Relaxed structures: I-4 Cu2ZnSnSe4(100) on Pnma Sb2S3(100)

2 cells of Cu2ZnSnSe4(100) on 3 of Sb2S3(100), with [001] along [001]; the film is strained by +1.4% and −1.0% in the plane and −0.2% along its normal. The learned potential PET-MAD placed the film on the substrate, for up to three pairs of terminations. DFT then relaxed up to 6 Å on each side of the interface, with the rest of the substrate held and the rest of the film rigid, and the same atoms of each slab alone.

The interface (32 Cu, 72 S, 48 Sb, 64 Se, 16 Sn and 16 Zn atoms), relaxed in r2SCAN+rVV10:
248
Lattice="0 11.2201 0 -11.5166 0 0 0 0 60.48" pbc="T T F"
S -10.566 2.081 7.377
S -6.727 2.081 7.377
S -2.888 2.081 7.377
Sb -8.645 0.428 8.067
Sb -4.806 0.428 8.067
Sb -0.967 0.428 8.067
S -8.645 4.945 8.118
S -4.807 4.945 8.118
S -0.968 4.945 8.118
S -10.561 9.772 9.194
S -6.722 9.772 9.194
S -2.883 9.772 9.194
Sb -10.565 3.829 9.305
Sb -6.726 3.829 9.305
Sb -2.887 3.829 9.305
Sb -8.642 7.598 10.055
Sb -4.803 7.598 10.055
Sb -0.964 7.598 10.055
S -8.642 1.307 10.337
S -4.803 1.307 10.337
S -0.964 1.307 10.337
S -10.562 6.249 11.089
S -6.724 6.249 11.089
S -2.885 6.249 11.089
Sb -10.568 10.801 11.43
Sb -6.729 10.801 11.43
Sb -2.89 10.801 11.43
S -8.643 9.023 12.105
S -4.805 9.023 12.105
S -0.966 9.023 12.105
S -10.557 3.47 13.108
S -6.718 3.47 13.108
S -2.879 3.47 13.108
Sb -8.637 5.224 13.76
Sb -4.799 5.224 13.76
Sb -0.96 5.224 13.76
S -8.637 0.681 14.032
S -4.799 0.681 14.032
S -0.96 0.681 14.032
S -10.557 6.979 14.88
S -6.718 6.979 14.88
S -2.879 6.979 14.88
Sb -10.557 1.948 15.125
Sb -6.718 1.948 15.125
Sb -2.879 1.948 15.125
Sb -8.637 9.272 15.781
Sb -4.799 9.272 15.781
Sb -0.96 9.272 15.781
S -8.637 4.241 16.026
S -4.799 4.241 16.026
S -0.96 4.241 16.026
S -10.557 10.539 16.874
S -6.718 10.539 16.874
S -2.879 10.539 16.874
Sb -10.557 5.997 17.146
Sb -6.718 5.997 17.146
Sb -2.879 5.997 17.146
S -8.637 7.751 17.798
S -4.799 7.751 17.798
S -0.96 7.751 17.798
S -10.557 2.14 18.829
S -6.718 2.14 18.829
S -2.879 2.14 18.829
Sb -8.637 0.387 19.481
Sb -4.799 0.387 19.481
Sb -0.96 0.387 19.481
S -8.637 4.929 19.753
S -4.799 4.929 19.753
S -0.96 4.929 19.753
S -10.557 9.851 20.602
S -6.718 9.851 20.602
S -2.879 9.851 20.602
Sb -10.557 3.662 20.847
Sb -6.718 3.662 20.847
Sb -2.879 3.662 20.847
Sb -8.637 7.558 21.502
Sb -4.799 7.558 21.502
Sb -0.96 7.558 21.502
S -8.637 1.369 21.747
S -4.799 1.369 21.747
S -0.96 1.369 21.747
S -10.557 6.291 22.596
S -6.718 6.291 22.596
S -2.879 6.291 22.596
Sb -10.557 10.834 22.868
Sb -6.718 10.834 22.868
Sb -2.879 10.834 22.868
S -8.637 9.08 23.52
S -4.799 9.08 23.52
S -0.96 9.08 23.52
S -10.653 3.322 24.608
S -2.899 3.278 24.567
S -6.817 3.598 24.614
Sb -1.048 4.87 24.993
Sb -5.101 5.484 25.193
Sb -8.697 5.554 25.427
S -4.871 0.644 25.636
S -0.946 0.478 25.712
S -8.638 0.647 25.768
S -6.78 7.111 25.999
S -3.188 7.398 26.545
Sb -2.904 1.812 26.624
Sb -6.768 2.135 26.64
Sb -10.557 1.928 26.697
S -10.223 7.202 26.877
S -1.094 4.423 27.407
S -8.659 4.234 27.523
S -4.978 4.439 27.49
Sb -0.834 9.267 27.453
Sb -4.649 9.075 27.702
S -2.788 10.467 28.551
Sb -6.698 5.876 28.743
Sb -2.856 5.98 28.689
Sb -8.578 9.173 28.654
S -10.645 10.507 28.847
Sb -10.67 5.904 28.906
S -1.034 7.607 29.451
S -4.8 7.671 29.778
S -6.95 10.469 30.219
Se -9.775 2.091 30.352
Se -3.169 2.411 30.445
S -9.256 7.545 30.462
Se -1.405 4.105 30.661
Se -6.852 4.254 30.669
Cu -5.514 9.136 31.465
Sn -1.771 0.2 31.596
Cu -8.013 6.071 31.731
Sn -8.248 0.693 31.751
Zn -4.995 3.261 31.864
Cu -10.552 8.566 31.947
Zn -11.06 3.092 32.111
Cu -1.949 5.708 32.209
Se -3.915 10.314 32.917
Se -6.75 7.677 33.036
Se -9.508 4.719 33.113
Se -0.928 7.618 33.061
Se -9.677 10.34 33.24
Se -6.566 1.934 33.281
Se -3.779 4.764 33.311
Se -0.993 1.871 33.534
Cu -5.166 0.403 34.508
Cu -8.089 3.346 34.54
Zn -2.555 9.021 34.473
Sn -10.988 6.148 34.639
Sn -5.34 6.263 34.649
Zn -8.137 8.982 34.588
Cu -11.015 0.469 34.737
Cu -2.451 3.35 34.708
Se -3.933 1.942 35.928
Se -9.597 2.013 35.91
Se -0.93 10.213 35.958
Se -6.596 10.3 35.955
Se -6.782 4.701 36.072
Se -1.024 4.701 36.072
Se -9.514 7.621 36.116
Se -3.756 7.621 36.116
Sn -8.132 0.556 37.431
Sn -2.374 0.556 37.431
Zn -11.011 3.356 37.434
Zn -5.252 3.356 37.434
Cu -8.127 6.16 37.434
Cu -2.369 6.16 37.434
Cu -11.006 8.972 37.431
Cu -5.248 8.972 37.431
Se -9.477 4.703 38.797
Se -3.719 4.703 38.797
Se -6.744 7.627 38.751
Se -0.986 7.627 38.751
Se -6.635 2.011 38.949
Se -0.876 2.011 38.949
Se -9.661 10.311 38.905
Se -3.903 10.311 38.905
Cu -11.006 0.55 40.267
Cu -5.248 0.55 40.267
Cu -8.127 3.362 40.264
Cu -2.369 3.362 40.264
Sn -11.011 6.166 40.265
Sn -5.253 6.166 40.265
Zn -8.131 8.966 40.267
Zn -2.373 8.966 40.267
Se -9.623 2.017 41.584
Se -3.865 2.017 41.584
Se -6.598 10.313 41.631
Se -0.84 10.313 41.631
Se -6.782 4.701 41.738
Se -1.024 4.701 41.738
Se -9.514 7.621 41.783
Se -3.756 7.621 41.783
Sn -8.132 0.556 43.098
Sn -2.374 0.556 43.098
Zn -11.011 3.356 43.1
Zn -5.252 3.356 43.1
Cu -8.127 6.16 43.1
Cu -2.369 6.16 43.1
Cu -11.006 8.972 43.097
Cu -5.248 8.972 43.097
Se -6.744 7.627 44.417
Se -0.986 7.627 44.417
Se -9.477 4.703 44.464
Se -3.719 4.703 44.464
Se -6.635 2.011 44.616
Se -0.876 2.011 44.616
Se -9.661 10.311 44.572
Se -3.903 10.311 44.572
Cu -11.006 0.55 45.934
Cu -5.248 0.55 45.934
Cu -8.127 3.362 45.93
Cu -2.369 3.362 45.93
Sn -11.011 6.166 45.931
Sn -5.253 6.166 45.931
Zn -8.131 8.966 45.933
Zn -2.373 8.966 45.933
Se -9.623 2.017 47.251
Se -3.865 2.017 47.251
Se -6.598 10.313 47.297
Se -0.84 10.313 47.297
Se -6.782 4.701 47.405
Se -1.024 4.701 47.405
Se -9.514 7.621 47.449
Se -3.756 7.621 47.449
Sn -8.12 0.562 48.735
Sn -2.362 0.562 48.735
Cu -8.163 6.137 48.747
Cu -2.405 6.137 48.747
Zn -10.936 3.416 48.791
Zn -5.177 3.416 48.791
Cu -10.992 8.992 48.829
Cu -5.234 8.992 48.829
Se -6.771 7.563 50.031
Se -1.012 7.563 50.031
Se -9.678 4.94 50.206
Se -3.919 4.94 50.206
Se -9.552 10.333 50.247
Se -3.793 10.333 50.247
Se -6.508 1.894 50.315
Se -0.749 1.894 50.315
Cu -8.022 3.521 50.756
Cu -2.264 3.521 50.756
Cu -11.485 11.117 51.353
Cu -5.727 11.117 51.353
Zn -8.092 8.863 51.602
Zn -2.334 8.863 51.602
Sn -5.843 5.94 51.887
Sn -0.085 5.94 51.887
Se -10.165 8.051 52.975
Se -4.406 8.051 52.975
Se -6.204 9.691 53.099
Se -0.446 9.691 53.099

The strained slab of I-4 Cu2ZnSnSe4(100) alone (32 Cu, 64 Se, 16 Sn and 16 Zn atoms), relaxed in r2SCAN+rVV10:
128
Lattice="0 11.2201 0 -11.5166 0 0 0 0 35.84" pbc="T T F"
Se -7.118 4.003 6.565
Se -1.358 4.003 6.564
Se -8.885 2.294 6.666
Se -3.126 2.296 6.668
Sn -7.492 0.246 7.949
Sn -1.733 0.246 7.949
Zn -10.956 3.177 8.016
Zn -5.199 3.179 8.017
Cu -7.641 5.51 8.215
Cu -1.882 5.509 8.214
Cu -11.486 9.495 8.601
Cu -5.727 9.494 8.603
Se -6.852 7.539 9.195
Se -1.094 7.539 9.194
Se -9.561 4.725 9.335
Se -3.803 4.726 9.335
Se -9.551 10.475 9.383
Se -3.792 10.475 9.384
Se -6.552 1.987 9.649
Se -0.793 1.987 9.648
Zn -8.235 8.966 10.748
Zn -2.476 8.966 10.748
Cu -8.155 3.389 10.76
Cu -2.396 3.389 10.759
Sn -11.039 6.198 10.821
Sn -5.281 6.198 10.821
Cu -10.962 0.479 10.893
Cu -5.204 0.479 10.893
Se -9.604 2.031 12.14
Se -3.845 2.032 12.14
Se -6.641 10.257 12.161
Se -0.882 10.257 12.161
Se -6.791 4.706 12.277
Se -1.033 4.706 12.277
Se -9.523 7.627 12.321
Se -3.764 7.627 12.321
Sn -8.141 0.561 13.637
Sn -2.383 0.561 13.637
Zn -11.02 3.361 13.639
Zn -5.261 3.361 13.639
Cu -8.136 6.165 13.639
Cu -2.378 6.165 13.639
Cu -11.015 8.977 13.636
Cu -5.257 8.977 13.636
Se -9.486 4.708 15.003
Se -3.728 4.708 15.003
Se -6.753 7.632 14.956
Se -0.995 7.632 14.956
Se -9.67 10.316 15.11
Se -3.912 10.316 15.11
Se -6.644 2.017 15.155
Se -0.885 2.017 15.155
Cu -11.015 0.555 16.472
Cu -5.257 0.555 16.472
Cu -8.136 3.367 16.469
Cu -2.377 3.367 16.469
Sn -11.02 6.171 16.47
Sn -5.262 6.171 16.47
Zn -8.14 8.971 16.472
Zn -2.382 8.971 16.472
Se -9.632 2.022 17.789
Se -3.874 2.022 17.789
Se -6.607 10.318 17.836
Se -0.849 10.318 17.836
Se -6.791 4.706 17.944
Se -1.033 4.706 17.944
Se -9.523 7.627 17.988
Se -3.764 7.627 17.988
Sn -8.141 0.561 19.303
Sn -2.383 0.561 19.303
Zn -11.02 3.361 19.305
Zn -5.261 3.361 19.305
Cu -8.136 6.165 19.306
Cu -2.378 6.165 19.306
Cu -11.015 8.977 19.302
Cu -5.257 8.977 19.302
Se -6.753 7.632 20.622
Se -0.995 7.632 20.622
Se -9.486 4.708 20.669
Se -3.728 4.708 20.669
Se -6.644 2.017 20.821
Se -0.885 2.017 20.821
Se -9.67 10.316 20.777
Se -3.912 10.316 20.777
Cu -11.015 0.555 22.139
Cu -5.257 0.555 22.139
Cu -8.136 3.367 22.136
Cu -2.377 3.367 22.136
Sn -11.02 6.171 22.136
Sn -5.262 6.171 22.136
Zn -8.14 8.971 22.139
Zn -2.382 8.971 22.139
Se -9.632 2.022 23.456
Se -3.874 2.022 23.456
Se -6.607 10.318 23.503
Se -0.849 10.318 23.503
Se -6.791 4.706 23.61
Se -1.033 4.706 23.61
Se -9.523 7.627 23.654
Se -3.764 7.627 23.654
Sn -8.129 0.567 24.94
Sn -2.371 0.567 24.94
Zn -10.945 3.421 24.996
Zn -5.186 3.421 24.996
Cu -8.172 6.142 24.952
Cu -2.414 6.142 24.952
Cu -11.001 8.997 25.034
Cu -5.243 8.997 25.034
Se -6.78 7.568 26.236
Se -1.021 7.568 26.236
Se -9.687 4.945 26.411
Se -3.928 4.945 26.411
Se -6.517 1.899 26.52
Se -0.758 1.899 26.52
Se -9.561 10.338 26.452
Se -3.802 10.338 26.452
Cu -8.031 3.526 26.961
Cu -2.273 3.526 26.961
Cu -11.494 11.122 27.558
Cu -5.736 11.122 27.558
Zn -8.101 8.868 27.807
Zn -2.343 8.868 27.807
Sn -5.852 5.945 28.092
Sn -0.094 5.945 28.092
Se -10.174 8.056 29.181
Se -4.415 8.056 29.181
Se -6.213 9.696 29.304
Se -0.455 9.696 29.304

The interface (32 Cu, 72 S, 48 Sb, 64 Se, 16 Sn and 16 Zn atoms), relaxed in r2SCAN+rVV10:
248
Lattice="0 11.2201 0 -11.5166 0 0 0 0 60.48" pbc="T T F"
S -10.566 2.081 7.306
S -6.727 2.081 7.306
S -2.888 2.081 7.306
Sb -8.645 0.428 7.996
Sb -4.806 0.428 7.996
Sb -0.967 0.428 7.996
S -8.645 4.945 8.047
S -4.807 4.945 8.047
S -0.968 4.945 8.047
S -10.561 9.772 9.123
S -6.722 9.772 9.123
S -2.883 9.772 9.123
Sb -10.565 3.829 9.234
Sb -6.726 3.829 9.234
Sb -2.887 3.829 9.234
Sb -8.642 7.598 9.984
Sb -4.803 7.598 9.984
Sb -0.964 7.598 9.984
S -8.642 1.307 10.266
S -4.803 1.307 10.266
S -0.964 1.307 10.266
S -10.562 6.249 11.018
S -6.724 6.249 11.018
S -2.885 6.249 11.018
Sb -10.568 10.801 11.359
Sb -6.729 10.801 11.359
Sb -2.89 10.801 11.359
S -8.643 9.023 12.034
S -4.805 9.023 12.034
S -0.966 9.023 12.034
S -10.557 3.47 13.037
S -6.718 3.47 13.037
S -2.879 3.47 13.037
Sb -8.637 5.224 13.689
Sb -4.799 5.224 13.689
Sb -0.96 5.224 13.689
S -8.637 0.681 13.961
S -4.799 0.681 13.961
S -0.96 0.681 13.961
S -10.557 6.979 14.809
S -6.718 6.979 14.809
S -2.879 6.979 14.809
Sb -10.557 1.948 15.054
Sb -6.718 1.948 15.054
Sb -2.879 1.948 15.054
Sb -8.637 9.272 15.71
Sb -4.799 9.272 15.71
Sb -0.96 9.272 15.71
S -8.637 4.241 15.955
S -4.799 4.241 15.955
S -0.96 4.241 15.955
S -10.557 10.539 16.803
S -6.718 10.539 16.803
S -2.879 10.539 16.803
Sb -10.557 5.997 17.075
Sb -6.718 5.997 17.075
Sb -2.879 5.997 17.075
S -8.637 7.751 17.727
S -4.799 7.751 17.727
S -0.96 7.751 17.727
S -10.557 2.14 18.758
S -6.718 2.14 18.758
S -2.879 2.14 18.758
Sb -8.637 0.387 19.41
Sb -4.799 0.387 19.41
Sb -0.96 0.387 19.41
S -8.637 4.929 19.682
S -4.799 4.929 19.682
S -0.96 4.929 19.682
S -10.557 9.851 20.531
S -6.718 9.851 20.531
S -2.879 9.851 20.531
Sb -10.557 3.662 20.776
Sb -6.718 3.662 20.776
Sb -2.879 3.662 20.776
Sb -8.637 7.558 21.431
Sb -4.799 7.558 21.431
Sb -0.96 7.558 21.431
S -8.637 1.369 21.676
S -4.799 1.369 21.676
S -0.96 1.369 21.676
S -10.557 6.291 22.525
S -6.718 6.291 22.525
S -2.879 6.291 22.525
Sb -10.557 10.834 22.797
Sb -6.718 10.834 22.797
Sb -2.879 10.834 22.797
S -8.637 9.08 23.449
S -4.799 9.08 23.449
S -0.96 9.08 23.449
S -10.508 3.399 24.533
S -6.738 3.393 24.481
S -2.821 3.393 24.492
Sb -0.935 5.167 25.036
Sb -8.56 5.296 25.077
Sb -4.774 5.283 25.12
S -0.938 0.575 25.465
S -8.624 0.542 25.588
S -4.771 0.59 25.606
S -6.689 6.991 26.043
S -2.942 6.933 26.197
S -10.476 6.941 26.259
Sb -10.567 1.862 26.523
Sb -2.857 1.933 26.543
Sb -6.627 2.058 26.567
Sb -0.974 9.233 27.087
S -4.827 4.109 27.314
S -0.941 4.26 27.309
Sb -8.527 9.495 27.322
S -8.527 4.298 27.372
Sb -4.73 9.358 27.718
S -10.628 10.387 28.312
Sb -6.791 5.929 28.375
Sb -10.602 5.944 28.5
Sb -2.807 5.911 28.504
S -2.651 10.529 28.459
S -6.721 10.588 28.76
S -0.958 7.61 29.137
S -8.682 7.639 29.3
S -4.554 7.688 29.645
Se -4.409 1.437 30.132
Se -9.953 1.382 30.158
Se -6.885 3.963 30.387
Se -1.168 3.962 30.364
Cu -8.768 8.184 31.424
Cu -3.412 8.162 31.475
Sn -2.894 2.733 31.641
Sn -8.687 2.862 31.701
Zn -5.636 0.411 31.833
Zn -11.195 0.391 31.871
Cu -6.01 5.243 32.1
Cu -0.424 5.259 32.124
Se -1.694 7.058 32.841
Se -10.007 9.701 32.823
Se -7.284 6.994 32.913
Se -4.318 9.862 32.912
Se -1.451 1.238 33.218
Se -7.297 1.306 33.272
Se -4.322 4.173 33.258
Se -10.152 4.306 33.259
Sn -0.077 8.382 34.423
Cu -8.798 11.037 34.427
Cu -5.816 2.744 34.484
Cu -0.047 2.754 34.453
Zn -2.855 5.645 34.492
Zn -8.594 5.665 34.516
Sn -5.793 8.423 34.469
Cu -2.992 11.097 34.473
Se -10.172 1.287 35.776
Se -4.407 1.294 35.793
Se -7.122 4.239 35.849
Se -1.363 4.238 35.841
Se -7.34 9.859 35.936
Se -1.582 9.859 35.936
Se -10.072 6.938 35.98
Se -4.313 6.938 35.98
Sn -8.69 2.784 37.295
Sn -2.932 2.784 37.295
Cu -5.806 5.588 37.295
Cu -0.047 5.588 37.295
Cu -8.685 8.4 37.298
Cu -2.927 8.4 37.298
Zn -5.81 11.204 37.298
Zn -0.052 11.204 37.298
Se -7.302 6.933 38.615
Se -1.544 6.933 38.615
Se -10.035 9.857 38.662
Se -4.277 9.857 38.662
Se -7.193 1.328 38.814
Se -1.434 1.328 38.814
Se -10.219 4.249 38.769
Se -4.461 4.249 38.769
Cu -5.806 2.79 40.131
Cu -0.048 2.79 40.131
Zn -8.689 5.594 40.131
Zn -2.931 5.594 40.131
Sn -5.811 8.394 40.129
Sn -0.052 8.394 40.129
Cu -8.685 11.198 40.128
Cu -2.926 11.198 40.128
Se -10.181 1.323 41.448
Se -4.423 1.323 41.448
Se -7.156 4.247 41.495
Se -1.398 4.247 41.495
Se -10.072 6.938 41.647
Se -4.313 6.938 41.647
Se -7.34 9.859 41.603
Se -1.582 9.859 41.603
Sn -8.69 2.784 42.962
Sn -2.932 2.784 42.962
Cu -5.806 5.588 42.961
Cu -0.047 5.588 42.961
Cu -8.685 8.4 42.965
Cu -2.927 8.4 42.965
Zn -5.81 11.204 42.964
Zn -0.052 11.204 42.964
Se -7.302 6.933 44.281
Se -1.544 6.933 44.281
Se -10.035 9.857 44.328
Se -4.277 9.857 44.328
Se -10.219 4.249 44.436
Se -4.461 4.249 44.436
Se -7.193 1.328 44.48
Se -1.434 1.328 44.48
Cu -5.806 2.79 45.798
Cu -0.048 2.79 45.798
Zn -8.689 5.594 45.798
Zn -2.931 5.594 45.798
Sn -5.811 8.394 45.795
Sn -0.052 8.394 45.795
Cu -8.685 11.198 45.795
Cu -2.926 11.198 45.795
Se -10.181 1.323 47.115
Se -4.423 1.323 47.115
Se -7.156 4.247 47.161
Se -1.398 4.247 47.161
Se -10.072 6.938 47.313
Se -4.313 6.938 47.313
Se -7.34 9.859 47.269
Se -1.582 9.859 47.269
Sn -8.671 2.771 48.607
Sn -2.913 2.771 48.607
Cu -11.509 5.497 48.655
Cu -5.751 5.497 48.655
Cu -8.664 8.373 48.667
Cu -2.906 8.373 48.667
Zn -5.8 11.198 48.651
Zn -0.042 11.198 48.651
Se -7.161 6.995 49.958
Se -1.402 6.995 49.958
Se -10.098 9.786 49.998
Se -4.34 9.786 49.998
Se -9.999 4.351 50.15
Se -4.241 4.351 50.15
Se -7.348 1.192 50.182
Se -1.59 1.192 50.182
Cu -5.823 2.807 50.468
Cu -0.065 2.807 50.468
Zn -8.919 6.311 51.331
Zn -3.161 6.311 51.331
Cu -8.414 10.555 51.388
Cu -2.655 10.555 51.388
Sn -5.849 8.493 51.722
Sn -0.091 8.493 51.722
Se -10.258 6.868 53.1
Se -4.5 6.868 53.1
Se -7.156 9.982 53.176
Se -1.398 9.982 53.176

The strained slab of I-4 Cu2ZnSnSe4(100) alone (32 Cu, 64 Se, 16 Sn and 16 Zn atoms), relaxed in r2SCAN+rVV10:
128
Lattice="0 11.2201 0 -11.5166 0 0 0 0 38.4" pbc="T T F"
Se -7.335 4.4 7.587
Se -1.577 4.4 7.587
Se -9.99 1.256 7.664
Se -4.232 1.256 7.664
Sn -8.632 2.881 9.023
Sn -2.874 2.881 9.023
Zn -11.324 0.698 9.44
Zn -5.565 0.698 9.44
Cu -6.049 4.893 9.384
Cu -0.29 4.893 9.384
Cu -8.647 8.414 10.279
Cu -2.889 8.414 10.279
Se -7.126 6.791 10.542
Se -1.367 6.791 10.542
Se -10.249 9.94 10.593
Se -4.491 9.94 10.593
Se -7.336 1.385 10.793
Se -1.578 1.385 10.793
Se -10.127 4.151 10.769
Se -4.369 4.151 10.769
Cu -5.823 2.743 12.081
Cu -0.064 2.743 12.081
Zn -8.669 5.59 12.095
Zn -2.91 5.59 12.095
Sn -5.826 8.363 12.144
Sn -0.068 8.363 12.144
Cu -8.736 11.084 12.082
Cu -2.978 11.084 12.082
Se -10.168 1.303 13.428
Se -4.41 1.303 13.428
Se -7.138 4.234 13.478
Se -1.38 4.234 13.478
Se -10.061 6.929 13.63
Se -4.303 6.929 13.63
Se -7.33 9.85 13.586
Se -1.571 9.85 13.586
Sn -8.68 2.775 14.945
Sn -2.921 2.775 14.945
Cu -5.795 5.579 14.945
Cu -0.037 5.579 14.945
Cu -8.675 8.391 14.948
Cu -2.917 8.391 14.948
Zn -5.8 11.195 14.948
Zn -0.042 11.195 14.948
Se -7.292 6.924 16.265
Se -1.534 6.924 16.265
Se -10.025 9.848 16.312
Se -4.266 9.848 16.312
Se -10.209 4.24 16.419
Se -4.45 4.24 16.419
Se -7.182 1.319 16.464
Se -1.424 1.319 16.464
Cu -5.796 2.781 17.781
Cu -0.037 2.781 17.781
Zn -8.679 5.585 17.781
Zn -2.921 5.585 17.781
Sn -5.801 8.385 17.779
Sn -0.042 8.385 17.779
Cu -8.675 11.189 17.778
Cu -2.916 11.189 17.778
Se -10.171 1.314 19.098
Se -4.413 1.314 19.098
Se -7.146 4.238 19.145
Se -1.387 4.238 19.145
Se -10.061 6.929 19.297
Se -4.303 6.929 19.297
Se -7.33 9.85 19.252
Se -1.571 9.85 19.252
Sn -8.68 2.775 20.612
Sn -2.921 2.775 20.612
Cu -5.795 5.579 20.611
Cu -0.037 5.579 20.611
Cu -8.675 8.391 20.614
Cu -2.917 8.391 20.614
Zn -5.8 11.195 20.614
Zn -0.042 11.195 20.614
Se -7.292 6.924 21.931
Se -1.534 6.924 21.931
Se -10.025 9.848 21.978
Se -4.266 9.848 21.978
Se -7.182 1.319 22.13
Se -1.424 1.319 22.13
Se -10.209 4.24 22.086
Se -4.45 4.24 22.086
Cu -5.796 2.781 23.448
Cu -0.037 2.781 23.448
Zn -8.679 5.585 23.448
Zn -2.921 5.585 23.448
Sn -5.801 8.385 23.445
Sn -0.042 8.385 23.445
Cu -8.675 11.189 23.445
Cu -2.916 11.189 23.445
Se -10.171 1.314 24.765
Se -4.413 1.314 24.765
Se -7.146 4.238 24.811
Se -1.387 4.238 24.811
Se -7.33 9.85 24.919
Se -1.571 9.85 24.919
Se -10.061 6.929 24.963
Se -4.303 6.929 24.963
Sn -8.661 2.762 26.257
Sn -2.902 2.762 26.257
Cu -11.499 5.488 26.305
Cu -5.74 5.488 26.305
Cu -8.654 8.364 26.317
Cu -2.896 8.364 26.317
Zn -5.79 11.189 26.301
Zn -0.032 11.189 26.301
Se -7.15 6.987 27.608
Se -1.392 6.987 27.608
Se -10.088 9.777 27.648
Se -4.33 9.777 27.648
Se -7.338 1.184 27.832
Se -1.579 1.184 27.832
Se -9.989 4.343 27.8
Se -4.231 4.343 27.8
Cu -5.813 2.798 28.118
Cu -0.055 2.798 28.118
Zn -8.909 6.302 28.981
Zn -3.15 6.302 28.981
Cu -8.403 10.546 29.037
Cu -2.645 10.546 29.037
Sn -5.839 8.485 29.371
Sn -0.081 8.485 29.371
Se -10.248 6.86 30.75
Se -4.49 6.86 30.75
Se -7.146 9.973 30.826
Se -1.387 9.973 30.826
